Relaxed point defects in Nd4CuAl3O12 (P-1)

Each is one defect in a periodic cell, named by the atoms that it adds and removes. Nearby atoms may have rearranged, and its site needn't be the most stable one. Unless it was free, the lattice is the bulk crystal's, which may come from another functional.

One O vacancy (Al12Cu4Nd16O47), relaxed in r2SCAN:
79
Lattice="-5.3722 -0.0439 7.5587 5.3733 -0.044 7.5594 10.7466 10.5753 15.0657" pbc="T T T"
O 0.343 0.015 1.954
Al -0.029 -0.008 3.805
Al 2.683 2.633 3.764
O 1.288 1.359 4.031
Nd -2.767 -0.005 5.568
O -0.411 -0.013 5.663
Nd 2.654 0.075 5.694
O 3.01 2.608 5.655
O 1.219 1.488 7.316
Al 2.697 2.636 7.546
Cu -0.041 0.009 7.571
O 3.887 1.177 7.799
O 4.207 3.752 7.799
O 2.423 2.649 9.449
O 0.281 0.083 9.47
Nd 5.326 2.494 9.488
Nd 0.089 2.579 9.546
O 5.739 5.325 9.466
O -1.407 1.227 11.105
O 3.971 1.216 11.072
O 4.076 3.888 11.083
Al -0.033 -0.054 11.313
Al 2.711 2.592 11.348
Al 5.37 5.27 11.321
O 6.772 3.978 11.523
O 1.292 1.32 11.566
O 1.378 3.952 11.571
O 6.666 6.656 11.571
O 3.039 2.503 13.224
Nd 0.001 2.669 13.218
Nd 5.419 2.718 13.235
O 5.024 5.202 13.162
Nd 2.671 5.411 13.159
Nd 8.004 5.37 13.219
O 8.428 7.893 13.153
O 1.412 1.336 14.827
O 1.547 4.091 14.821
O 6.646 6.819 14.802
O 6.951 4.055 14.873
Al 2.587 2.677 15.065
Cu 5.362 5.217 15.099
Al 8.076 7.926 15.055
O 9.23 6.437 15.343
O 3.825 6.453 15.345
O 9.546 9.038 15.342
O 4.205 3.344 15.351
Nd 5.364 7.786 16.934
O 2.366 2.492 16.961
Nd 2.72 5.15 17.016
Nd 8.08 5.146 16.97
O 5.704 5.226 17.037
Nd 10.702 7.797 16.982
O 7.747 7.91 16.975
O 4.063 3.836 18.638
O 3.986 6.512 18.589
O 9.35 6.505 18.629
O 9.43 9.187 18.614
Al 8.064 7.889 18.837
Al 5.365 5.229 18.878
Al 2.692 7.883 18.862
O 6.738 9.265 19.031
O 6.672 6.604 19.105
O 12.137 9.29 19.108
O 5.003 5.17 20.713
O 8.391 7.877 20.74
Nd 5.391 7.991 20.735
Nd 10.797 8.006 20.783
O 6.585 6.724 22.353
O 6.872 9.304 22.352
O 12.352 9.325 22.385
Cu 5.375 5.214 22.644
Al 8.041 7.876 22.65
Cu 5.393 10.518 22.628
O 9.441 9.12 22.942
O 7.697 7.881 24.544
Nd 13.43 10.418 24.465
Nd 8.034 10.391 24.593
O 9.441 9.129 26.132
O 10.407 10.482 28.232
